Relaxed crystal structures

Hf5N2 (R-3m), relaxed in r2SCAN:
{"group": "R-3m", "cell": {"a": 3.207, "c": 38.887}, "sites": [["Hf", "3a", 0, 0, 0], ["Hf", "6c", 0, 0, 0.1335], ["Hf", "6c", 0, 0, 0.2667], ["N", "6c", 0, 0, 0.4335]]}

Ca8N5 (F-43m), relaxed in r2SCAN:
{"group": "F-43m", "cell": {"a": 10.195}, "sites": [["Ca", "16e", 0.1349, 0.1349, 0.1349], ["Ca", "16e", 0.6093, 0.6093, 0.6093], ["N", "4a", 0, 0, 0], ["N", "16e", 0.3776, 0.3776, 0.3776]]}

Ca8N5 (C2/m), relaxed in r2SCAN:
{"group": "C2/m", "cell": {"a": 12.508, "b": 7.215, "c": 6.347, "beta": 110.57}, "sites": [["Ca", "4i", 0.8911, 0, 0.2697], ["Ca", "4i", 0.3787, 0, 0.3248], ["Ca", "8j", 0.125, 0.225, 0.2891], ["N", "2a", 0, 0, 0], ["N", "4i", 0.256, 0, 0.5358], ["N", "4h", 0, 0.2542, 0.5]]}
